Relaxed structures from a DFT study of Mo on Hf's site in a stack of monoclinic HfO2(010) between Mo(110) electrodes with 5.6 more O per nm²

They can include metastable forms and reference structures, such as a clean host or a free molecule. Learned potentials proposed many of the starting structures, and made any amorphous part.

A periodic cell (Hf55Mo76O124, net moment 2 μB), relaxed in r2SCAN:
255
Lattice="10.59 0 0 -1.6816 10.0883 0 -0.1836 -0.7258 30.254" pbc="T T T"
Mo 4.974 2.486 0.044
Mo 7.857 5.642 0.003
Mo 7.559 0.493 0.1
Mo 7.629 3.087 0.086
Mo -0.21 3.833 0.12
Mo -0.068 6.457 0.068
Mo 8.113 8.348 0.059
Mo 0.191 9.111 0.109
Mo 6.172 1.386 2.145
Mo 3.747 3.438 2.133
Mo 3.988 6.122 2.119
Mo 4.221 8.788 2.113
Mo 6.983 9.494 2.147
Mo 0.768 0.044 2.157
Mo 3.476 0.721 2.164
Mo 8.955 2.093 2.237
Mo 1.02 2.716 2.171
Mo 6.444 4.107 2.239
Mo 9.129 4.776 2.241
Mo 1.291 5.447 2.217
Mo 6.659 6.785 2.209
Mo -1.184 7.42 2.22
Mo 1.522 8.102 2.204
Mo 7.412 0.41 4.382
Mo 10.11 1.071 4.395
Mo 2.25 1.752 4.38
Mo 4.945 2.42 4.369
Mo 7.661 3.101 4.385
Mo -0.202 3.77 4.429
Mo 2.512 4.46 4.382
Mo 5.19 5.108 4.4
Mo 7.924 5.781 4.43
Mo 0.046 6.448 4.434
Mo 2.771 7.142 4.4
Mo 5.475 7.799 4.386
Mo 8.193 8.476 4.426
Mo 0.303 9.136 4.415
Mo 3.024 9.813 4.364
Mo 6.204 1.388 6.516
Mo 1.064 2.771 6.543
Mo 0.773 0.04 6.649
Mo 3.499 0.751 6.587
Mo 8.918 2.068 6.608
Mo 3.73 3.445 6.642
Mo 6.405 4.095 6.563
Mo 9.17 4.777 6.627
Mo 6.676 6.782 6.62
Mo 1.525 8.14 6.625
Mo 4.249 8.819 6.61
Mo 6.958 9.451 6.623
Mo 1.274 5.466 6.665
Mo 3.969 6.135 6.658
Mo -1.197 7.431 6.684
Mo 3.061 9.847 8.643
Mo 10.206 1.299 8.677
Mo 5.028 2.376 8.721
Mo 7.583 2.949 8.694
Mo 7.863 5.636 8.738
Mo 0.258 9.198 8.736
Mo 7.405 0.394 8.837
Mo 2.249 1.736 8.789
Mo 2.417 4.312 8.823
Mo 5.28 5.111 8.837
Mo -0.2 3.908 8.863
Mo 0.079 6.548 8.946
Mo 2.702 7.24 8.888
Mo 5.456 7.782 8.851
Mo 8.005 8.438 8.909
O 9.326 0.096 9.986
O 3.554 5.455 10.066
O 9.423 5.42 10.211
O -0.924 8.137 10.232
O -0.248 2.535 10.546
O 2.391 2.908 10.546
O 4.073 7.911 10.541
O 2.142 0.255 10.625
O 6.528 5.271 10.613
O 6.809 7.865 10.587
O 5.002 2.786 10.697
O 7.756 2.942 10.691
O 1.373 7.112 10.655
O 7.017 0.364 10.938
Hf 8.801 1.417 11.544
Hf 3.649 1.482 11.513
Hf 8.054 6.431 11.536
Hf 2.929 6.448 11.748
Hf 0.302 8.678 11.903
Hf 0.969 3.432 11.975
Hf 6.334 3.635 11.991
Hf 5.476 8.74 11.987
O 2.076 9.715 12.493
O 2.617 4.684 12.637
O 8.881 -0.304 12.697
O 7.972 4.803 12.748
O -1.171 7.359 12.885
O -0.408 2.242 13.06
O 2.256 2.194 13.056
O 4.892 2.292 13.126
O 6.767 7.304 13.126
O 4.127 7.385 13.101
O 7.552 2.295 13.16
O 1.497 7.355 13.177
O 0.071 4.75 13.32
O 5.303 4.822 13.357
O -0.642 9.758 13.403
O 6.299 -0.303 13.568
Hf 3.678 3.697 14.13
Hf 8.977 3.69 14.126
Hf 8.175 8.706 14.084
Hf 2.873 8.775 14.17
Hf 0.162 6.44 14.537
Hf 0.982 1.361 14.585
Hf 6.272 1.44 14.604
Hf 5.473 6.471 14.59
O 9.861 0.336 15.236
O 4.502 0.401 15.244
O 3.712 5.424 15.237
O 9.037 5.405 15.242
O 2.403 2.794 15.582
O 7.715 2.819 15.64
O -1.038 7.835 15.639
O 6.894 7.866 15.622
O -0.23 2.804 15.676
O 5.042 2.844 15.727
O 1.597 7.868 15.652
O 4.242 7.857 15.712
O 1.083 5.403 16.011
O 6.38 5.393 16.043
O 1.896 0.363 16.089
O 7.184 0.391 16.108
Hf 8.941 1.417 16.724
Hf 2.81 6.478 16.727
Hf 8.103 6.466 16.711
Hf 3.632 1.44 16.752
Hf 1.053 3.681 17.142
Hf 6.359 3.664 17.188
Hf 0.228 8.703 17.154
Hf 5.527 8.743 17.174
O 3.647 -0.307 17.845
O 8.957 -0.321 17.818
O 2.795 4.729 17.809
O 8.091 4.729 17.822
O -0.362 2.286 18.194
O 4.941 2.278 18.23
O -1.203 7.338 18.178
O 4.087 7.372 18.217
O 2.277 2.3 18.271
O 7.584 2.271 18.291
O 1.446 7.325 18.286
O 6.738 7.328 18.275
O 0.147 4.73 18.633
O 5.432 4.746 18.646
O 1.01 -0.324 18.663
O 6.312 -0.273 18.695
Hf 3.706 3.695 19.315
Hf 8.993 3.674 19.301
Hf 2.878 8.736 19.325
Hf 8.169 8.722 19.31
Hf 0.995 1.412 19.742
Hf 0.158 6.455 19.747
Hf 5.449 6.475 19.749
Mo 6.263 1.434 19.76
O 4.621 0.388 20.446
O 9.868 0.363 20.417
O 3.699 5.429 20.407
O 8.993 5.42 20.391
O 2.42 2.809 20.793
O 7.668 2.796 20.753
O 1.593 7.872 20.791
O 6.879 7.866 20.782
O -0.242 2.816 20.855
O 5.058 2.823 20.853
O -1.056 7.849 20.864
O 4.23 7.852 20.891
O 1.937 0.367 21.231
O 7.209 0.377 21.231
O 1.062 5.416 21.241
O 6.348 5.426 21.236
Hf 3.647 1.427 21.911
Hf 8.926 1.424 21.883
Hf 2.799 6.477 21.918
Hf 8.09 6.478 21.891
Hf 1.06 3.659 22.329
Hf 6.347 3.68 22.314
Hf 0.23 8.72 22.336
Hf 5.502 8.742 22.337
O 3.638 -0.3 23.041
O 8.929 -0.293 23.014
O 2.8 4.729 22.994
O 8.098 4.728 22.953
O -0.356 2.273 23.37
O 4.922 2.291 23.37
O 7.571 2.294 23.413
O 1.431 7.335 23.428
O 4.066 7.349 23.427
O 6.721 7.34 23.43
O -1.214 7.351 23.38
O 2.284 2.286 23.474
O 1.023 -0.306 23.844
O 6.26 -0.301 23.823
O 0.16 4.729 23.804
O 5.444 4.73 23.823
Hf 9.001 3.693 24.447
Hf 3.698 3.686 24.481
Hf 2.871 8.765 24.532
Hf 8.181 8.754 24.465
Hf 6.272 1.449 24.908
Hf 0.162 6.44 24.903
Hf 5.456 6.456 24.928
Hf 1.028 1.399 24.984
O 3.728 5.369 25.628
O 9.004 5.428 25.562
O 9.952 0.32 25.685
O 4.609 0.365 25.732
O 7.681 2.874 25.885
O 1.597 7.804 25.916
O 6.93 7.872 25.906
O -0.268 2.814 25.982
O 5.077 2.828 26.008
O 2.377 2.88 25.991
O -1.022 7.855 26.08
O 4.253 7.78 26.179
O 7.296 0.34 26.261
O 1.028 5.412 26.433
O 6.397 5.479 26.413
O 2.086 0.364 26.469
Hf 8.88 1.519 27.035
Hf 3.681 1.671 27.149
Hf 2.784 6.37 27.122
Hf 8.159 6.505 27.117
Hf 0.299 8.653 27.428
Hf 5.684 8.76 27.372
Hf 6.417 3.744 27.509
Hf 0.873 3.617 27.578
O 8.082 4.836 28.224
O 7.39 2.189 28.318
O 8.704 -0.091 28.385
O 1.971 7.804 28.444
O -0.461 2.235 28.489
O 2.166 2.347 28.514
O 4.723 3.062 28.501
O 2.142 4.945 28.535
O 6.803 7.385 28.482
O -0.888 7.208 28.642
O 3.94 0.482 28.837
O 4.213 6.068 28.827
O 1.102 -0.273 28.925
O 4.495 8.794 29.03
Mo 9.921 0.381 30.072
Mo 2.119 1.008 30.205
Mo 2.179 3.665 30.232
Mo 5.015 4.463 30.166
Mo 2.48 6.345 30.166
Mo 5.388 7.072 30.174
Mo 2.663 8.998 30.187

A periodic cell (Hf55Mo76O124, net moment 2.9 μB), relaxed in r2SCAN:
255
Lattice="10.59 0 0 -1.6816 10.0883 0 -0.1836 -0.7258 30.254" pbc="T T T"
Mo 4.985 2.491 0.046
Mo 7.864 5.645 0.005
Mo 8.13 8.345 0.046
Mo 7.568 0.498 0.096
Mo 7.639 3.091 0.087
Mo -0.2 3.832 0.123
Mo -0.062 6.458 0.068
Mo 0.212 9.107 0.104
Mo 0.779 0.043 2.149
Mo 6.184 1.389 2.148
Mo 3.755 3.439 2.134
Mo 3.999 6.124 2.121
Mo 4.231 8.79 2.115
Mo 6.995 9.497 2.144
Mo 3.49 0.724 2.168
Mo 8.966 2.094 2.237
Mo 1.03 2.718 2.172
Mo 6.454 4.109 2.242
Mo 9.14 4.778 2.243
Mo 1.302 5.448 2.218
Mo 6.668 6.789 2.209
Mo -1.172 7.423 2.218
Mo 1.534 8.102 2.204
Mo 7.422 0.411 4.382
Mo 10.12 1.072 4.395
Mo 2.258 1.751 4.38
Mo 4.956 2.421 4.369
Mo 7.671 3.102 4.386
Mo -0.193 3.769 4.428
Mo 2.52 4.46 4.383
Mo 5.198 5.109 4.401
Mo 7.933 5.782 4.43
Mo 0.054 6.448 4.435
Mo 2.78 7.143 4.401
Mo 5.486 7.8 4.385
Mo 8.203 8.478 4.423
Mo 0.311 9.138 4.413
Mo 3.034 9.813 4.363
Mo 6.213 1.387 6.514
Mo 1.071 2.77 6.542
Mo 0.783 0.039 6.648
Mo 3.508 0.751 6.585
Mo 8.927 2.068 6.608
Mo 3.736 3.442 6.644
Mo 6.414 4.094 6.564
Mo 9.175 4.779 6.627
Mo 6.684 6.78 6.617
Mo 1.535 8.139 6.623
Mo 4.257 8.819 6.61
Mo 6.967 9.449 6.622
Mo 1.281 5.464 6.662
Mo 3.977 6.134 6.657
Mo -1.189 7.432 6.682
Mo 3.074 9.841 8.643
Mo 10.214 1.298 8.678
Mo 5.036 2.368 8.719
Mo 7.587 2.947 8.697
Mo 7.871 5.635 8.741
Mo 0.271 9.196 8.732
Mo 7.419 0.396 8.836
Mo 2.255 1.73 8.791
Mo 2.418 4.314 8.821
Mo 5.285 5.112 8.839
Mo -0.197 3.909 8.864
Mo 0.084 6.549 8.949
Mo 2.71 7.233 8.886
Mo 5.464 7.773 8.855
Mo 8.014 8.435 8.905
O 9.331 0.092 9.981
O 3.557 5.456 10.061
O 9.424 5.425 10.211
O -0.904 8.141 10.207
O -0.247 2.533 10.538
O 2.391 2.91 10.535
O 4.072 7.917 10.522
O 2.139 0.259 10.616
O 6.527 5.26 10.601
O 1.379 7.105 10.642
O 6.811 7.855 10.575
O 5 2.777 10.688
O 7.757 2.937 10.686
O 7.021 0.36 10.926
Hf 8.802 1.412 11.549
Hf 3.644 1.479 11.524
Hf 8.043 6.415 11.555
Hf 2.926 6.438 11.755
Hf 0.301 8.679 11.904
Hf 0.968 3.428 11.979
Hf 6.329 3.618 11.997
Hf 5.475 8.738 11.99
O 2.079 9.706 12.477
O 2.614 4.675 12.63
O 7.962 4.788 12.747
O 7.199 9.774 12.684
O -1.174 7.357 12.867
O 2.254 2.185 13.047
O -0.41 2.237 13.053
O 4.893 2.284 13.114
O 6.763 7.297 13.113
O 4.129 7.38 13.085
O 7.55 2.283 13.155
O 1.494 7.35 13.164
O 0.067 4.744 13.31
O 5.298 4.816 13.339
O -0.643 9.756 13.395
O 6.301 -0.31 13.563
Hf 3.681 3.681 14.138
Hf 8.977 3.678 14.139
Hf 8.175 8.704 14.089
Hf 2.873 8.765 14.174
Hf 0.161 6.432 14.542
Hf 0.968 1.357 14.592
Hf 6.272 1.431 14.616
Hf 5.474 6.455 14.588
O 9.845 0.337 15.226
O 4.49 0.399 15.223
O 3.709 5.414 15.219
O 9.032 5.403 15.229
O 2.391 2.786 15.572
O 7.709 2.814 15.634
O -1.039 7.83 15.628
O 6.898 7.85 15.601
O 1.593 7.854 15.64
O -0.239 2.8 15.675
O 5.041 2.844 15.705
O 4.237 7.845 15.69
O 1.071 5.388 16.006
O 6.375 5.385 16.041
O 1.878 0.355 16.083
O 7.165 0.391 16.125
Hf 3.618 1.436 16.743
Hf 2.805 6.454 16.724
Hf 8.104 6.457 16.719
Hf 8.926 1.422 16.753
Hf 1.044 3.674 17.161
Hf 6.366 3.658 17.205
Hf 0.223 8.697 17.155
Hf 5.527 8.707 17.158
O 3.646 -0.321 17.818
O 8.959 -0.334 17.802
O 2.795 4.708 17.796
O 8.095 4.739 17.824
O -0.356 2.286 18.195
O 4.914 2.28 18.182
O -1.203 7.339 18.173
O 4.081 7.298 18.195
O 2.274 2.289 18.27
O 7.604 2.305 18.306
O 1.442 7.316 18.279
O 6.743 7.315 18.269
O 0.154 4.735 18.643
O 6.308 -0.409 18.671
O 1.018 -0.335 18.669
O 5.442 4.734 18.66
Hf 3.716 3.687 19.327
Hf 8.991 3.677 19.33
Hf 2.861 8.697 19.304
Hf 8.164 8.727 19.31
Mo 6.151 1.327 19.676
Hf 1.004 1.408 19.747
Hf 5.442 6.477 19.747
Hf 0.149 6.458 19.758
O 4.522 0.324 20.45
O 9.853 0.375 20.397
O 3.684 5.435 20.397
O 8.992 5.454 20.392
O -0.193 2.81 20.845
O 2.429 2.806 20.796
O 1.574 7.858 20.795
O 6.867 7.881 20.778
O 5.041 2.852 20.867
O 7.812 2.954 20.886
O 4.217 7.849 20.89
O -1.067 7.869 20.873
O 7.194 0.41 21.242
O 6.34 5.445 21.247
O 1.905 0.383 21.269
O 1.057 5.415 21.251
Hf 3.658 1.43 21.903
Hf 8.917 1.453 21.857
Hf 2.796 6.479 21.916
Hf 8.076 6.49 21.896
Hf 1.066 3.657 22.326
Hf 6.367 3.668 22.28
Hf 0.224 8.728 22.337
Hf 5.498 8.779 22.314
O 8.923 -0.275 23.017
O 2.802 4.733 22.996
O 8.079 4.783 23.008
O 3.63 -0.294 23.057
O -0.354 2.285 23.371
O 4.929 2.284 23.38
O 7.577 2.304 23.445
O 1.427 7.339 23.438
O -1.219 7.362 23.394
O 4.057 7.353 23.436
O 6.712 7.364 23.434
O 2.29 2.292 23.487
O 6.258 -0.3 23.84
O 0.158 4.733 23.809
O 5.44 4.731 23.824
O 1.017 -0.304 23.861
Hf 8.992 3.702 24.438
Hf 3.707 3.692 24.467
Hf 2.868 8.773 24.525
Hf 8.165 8.771 24.453
Hf 6.273 1.459 24.902
Hf 0.157 6.442 24.896
Hf 5.452 6.457 24.904
Hf 1.019 1.41 24.97
O 3.725 5.368 25.636
O 9.012 5.427 25.586
O 9.946 0.328 25.695
O 4.608 0.368 25.751
O 7.682 2.885 25.905
O 1.598 7.81 25.928
O 6.931 7.879 25.913
O -0.269 2.82 25.986
O 5.078 2.833 26.016
O 2.376 2.886 26.007
O -1.027 7.857 26.098
O 4.253 7.777 26.195
O 7.294 0.353 26.279
O 1.032 5.42 26.438
O 6.396 5.489 26.416
O 2.085 0.372 26.476
Hf 8.883 1.528 27.036
Hf 3.686 1.671 27.141
Hf 2.786 6.378 27.113
Hf 8.15 6.507 27.105
Hf 0.297 8.662 27.408
Hf 5.683 8.765 27.36
Hf 6.42 3.749 27.496
Hf 0.892 3.614 27.552
O 8.073 4.846 28.236
O 7.398 2.204 28.334
O 8.702 -0.083 28.402
O -0.446 2.244 28.491
O 2.172 2.35 28.528
O 4.733 3.065 28.51
O 2.148 4.947 28.537
O 6.802 7.393 28.494
O 1.958 7.806 28.468
O -0.894 7.211 28.678
O 4.217 6.071 28.837
O 1.116 -0.274 28.93
O 3.941 0.491 28.85
O 4.502 8.794 29.035
Mo 9.933 0.384 30.071
Mo 2.139 1.005 30.199
Mo 2.184 3.671 30.227
Mo 5.018 4.471 30.171
Mo 2.487 6.347 30.162
Mo 5.398 7.078 30.171
Mo 2.677 9.007 30.191

A periodic cell (Hf55Mo76O124, net moment 2 μB), relaxed in HSE06:
255
Lattice="10.59 0 0 -1.6816 10.0883 0 -0.1836 -0.7258 30.254" pbc="T T T"
Mo 7.856 5.655 0.029
Mo 7.587 0.5 0.115
Mo 4.967 2.496 0.076
Mo 7.633 3.088 0.105
Mo -0.183 3.835 0.148
Mo -0.064 6.478 0.097
Mo 8.102 8.33 0.081
Mo 0.176 9.129 0.142
Mo 3.752 3.441 2.141
Mo 3.998 6.12 2.13
Mo 4.219 8.792 2.119
Mo 6.989 9.496 2.149
Mo 0.774 0.048 2.164
Mo 3.478 0.721 2.177
Mo 6.173 1.389 2.151
Mo 8.959 2.092 2.247
Mo 1.016 2.715 2.191
Mo 9.135 4.777 2.243
Mo 1.297 5.454 2.232
Mo 6.658 6.783 2.229
Mo -1.177 7.415 2.227
Mo 1.524 8.1 2.216
Mo 6.456 4.103 2.252
Mo 7.412 0.412 4.389
Mo 10.103 1.073 4.395
Mo 2.251 1.755 4.386
Mo 4.949 2.421 4.369
Mo 7.664 3.108 4.379
Mo -0.199 3.765 4.43
Mo 2.514 4.467 4.383
Mo 5.191 5.104 4.402
Mo 7.931 5.779 4.429
Mo 0.047 6.446 4.432
Mo 2.779 7.15 4.401
Mo 5.481 7.797 4.385
Mo 8.2 8.479 4.43
Mo 0.302 9.134 4.417
Mo 3.027 9.813 4.358
Mo 6.21 1.388 6.501
Mo 1.069 2.765 6.533
Mo 3.51 0.752 6.582
Mo 8.919 2.071 6.603
Mo 3.737 3.44 6.637
Mo 6.41 4.095 6.556
Mo 9.177 4.781 6.621
Mo 1.286 5.458 6.644
Mo 6.677 6.781 6.604
Mo 1.528 8.141 6.614
Mo 4.247 8.826 6.611
Mo 6.96 9.449 6.617
Mo 0.775 0.041 6.651
Mo 3.977 6.131 6.652
Mo -1.193 7.43 6.669
Mo 3.071 9.846 8.615
Mo 10.183 1.308 8.656
Mo 5.041 2.377 8.703
Mo 7.58 2.945 8.683
Mo 7.868 5.633 8.715
Mo 0.268 9.203 8.7
Mo 7.422 0.41 8.814
Mo 2.254 1.745 8.764
Mo -0.204 3.909 8.831
Mo 2.434 4.308 8.791
Mo 5.283 5.109 8.819
Mo 5.474 7.771 8.834
Mo 0.084 6.564 8.925
Mo 2.701 7.236 8.867
Mo 7.997 8.435 8.885
O 9.315 0.084 9.946
O 3.556 5.466 10.026
O 9.426 5.433 10.165
O -0.899 8.14 10.162
O -0.255 2.533 10.514
O 2.382 2.913 10.52
O 4.072 7.915 10.497
O 2.147 0.256 10.593
O 6.534 5.269 10.574
O 1.376 7.107 10.623
O 6.806 7.862 10.559
O 4.995 2.782 10.673
O 7.746 2.946 10.674
O 7.027 0.364 10.907
Hf 8.792 1.418 11.509
Hf 3.633 1.487 11.485
Hf 8.043 6.419 11.511
Hf 2.929 6.449 11.717
Hf 0.96 3.437 11.943
Hf 0.302 8.683 11.869
Hf 6.326 3.632 11.968
Hf 5.477 8.747 11.958
O 2.058 9.722 12.478
O 2.607 4.691 12.614
O 8.873 -0.3 12.675
O 7.959 4.803 12.729
O -1.179 7.37 12.846
O 2.246 2.207 13.033
O -0.413 2.253 13.036
O 4.884 2.302 13.108
O 7.544 2.302 13.142
O 6.761 7.311 13.104
O 4.122 7.391 13.073
O 1.491 7.362 13.151
O 0.059 4.751 13.299
O 5.29 4.826 13.333
O -0.653 9.76 13.376
O 6.284 -0.3 13.54
Hf 3.672 3.702 14.112
Hf 8.973 3.691 14.109
Hf 8.174 8.71 14.06
Hf 2.87 8.777 14.15
Hf 0.16 6.436 14.52
Hf 0.977 1.36 14.565
Hf 6.266 1.437 14.588
Hf 5.469 6.47 14.574
O 9.866 0.335 15.223
O 4.51 0.396 15.238
O 3.716 5.423 15.227
O 9.041 5.404 15.229
O 2.402 2.788 15.57
O 7.714 2.812 15.629
O -1.038 7.827 15.622
O 1.597 7.86 15.638
O 6.894 7.857 15.608
O -0.231 2.795 15.665
O 5.042 2.834 15.719
O 4.242 7.85 15.699
O 1.087 5.401 15.995
O 6.384 5.391 16.027
O 1.902 0.362 16.069
O 7.19 0.388 16.09
Hf 3.628 1.438 16.743
Hf 8.937 1.414 16.716
Hf 2.807 6.476 16.719
Hf 8.099 6.463 16.7
Hf 1.052 3.683 17.134
Hf 0.227 8.706 17.144
Hf 6.358 3.665 17.18
Hf 5.524 8.746 17.167
O 3.636 -0.306 17.843
O 8.946 -0.32 17.817
O 2.783 4.731 17.81
O 8.081 4.73 17.822
O -0.367 2.293 18.19
O 4.939 2.281 18.232
O -1.208 7.345 18.172
O 4.083 7.382 18.213
O 2.274 2.307 18.267
O 7.577 2.277 18.291
O 1.44 7.333 18.281
O 6.732 7.336 18.271
O 0.135 4.731 18.626
O 5.42 4.748 18.637
O 0.999 -0.321 18.653
O 6.301 -0.265 18.687
Hf 3.707 3.695 19.316
Hf 8.99 3.674 19.3
Hf 2.878 8.742 19.325
Hf 8.168 8.724 19.309
Hf 0.991 1.409 19.743
Hf 0.155 6.451 19.747
Hf 5.447 6.472 19.749
Mo 6.257 1.431 19.759
O 9.875 0.36 20.426
O 3.707 5.425 20.418
O 9 5.416 20.401
O 4.631 0.389 20.451
O 2.419 2.801 20.797
O 7.66 2.782 20.752
O 1.593 7.864 20.796
O 6.879 7.857 20.786
O -0.245 2.807 20.861
O 5.062 2.811 20.856
O -1.056 7.84 20.87
O 4.231 7.845 20.894
O 1.945 0.363 21.231
O 7.212 0.376 21.226
O 1.068 5.414 21.241
O 6.358 5.422 21.234
Hf 3.644 1.423 21.918
Hf 8.919 1.421 21.89
Hf 2.795 6.473 21.926
Hf 8.087 6.474 21.9
Hf 1.057 3.661 22.34
Hf 6.347 3.68 22.32
Hf 0.229 8.721 22.346
Hf 5.499 8.745 22.343
O 8.919 -0.292 23.027
O 2.787 4.729 23.01
O 8.088 4.729 22.973
O 3.629 -0.299 23.056
O -0.363 2.283 23.385
O 4.918 2.297 23.382
O 7.566 2.3 23.423
O 1.426 7.342 23.444
O 6.716 7.348 23.442
O -1.219 7.358 23.397
O 4.061 7.357 23.439
O 2.279 2.291 23.483
O 6.251 -0.3 23.834
O 0.15 4.731 23.818
O 5.432 4.731 23.826
O 1.015 -0.305 23.857
Hf 3.696 3.684 24.493
Hf 8.999 3.693 24.466
Hf 2.868 8.767 24.549
Hf 8.178 8.759 24.482
Hf 6.269 1.446 24.927
Hf 0.16 6.436 24.927
Hf 5.452 6.452 24.939
Hf 1.028 1.395 25.008
O 3.735 5.364 25.645
O 9.013 5.424 25.591
O 9.955 0.32 25.704
O 4.614 0.363 25.756
O 7.681 2.863 25.903
O 1.601 7.794 25.942
O 6.929 7.871 25.928
O -0.268 2.806 26.019
O 5.074 2.821 26.03
O 2.384 2.861 26.004
O -1.019 7.846 26.117
O 4.256 7.768 26.2
O 7.295 0.34 26.287
O 6.405 5.475 26.422
O 2.092 0.353 26.496
O 1.032 5.407 26.461
Hf 8.875 1.513 27.064
Hf 2.787 6.357 27.144
Hf 8.146 6.504 27.139
Hf 3.674 1.674 27.174
Hf 5.678 8.759 27.4
Hf 6.411 3.746 27.538
Hf 0.309 8.643 27.466
Hf 0.859 3.623 27.625
O 7.406 2.213 28.346
O 8.054 4.849 28.26
O 8.686 -0.091 28.416
O -0.455 2.198 28.537
O 2.162 2.353 28.538
O 4.725 3.053 28.532
O 6.798 7.391 28.507
O 2.002 7.791 28.471
O 2.159 4.934 28.559
O -0.884 7.22 28.697
O 3.912 0.491 28.895
O 4.218 6.055 28.879
O 1.12 -0.272 28.959
O 4.508 8.789 29.076
Mo 9.925 0.401 30.077
Mo 2.145 1.014 30.212
Mo 2.161 3.662 30.245
Mo 5.015 4.481 30.194
Mo 2.474 6.355 30.173
Mo 5.401 7.072 30.197
Mo 2.662 8.997 30.211
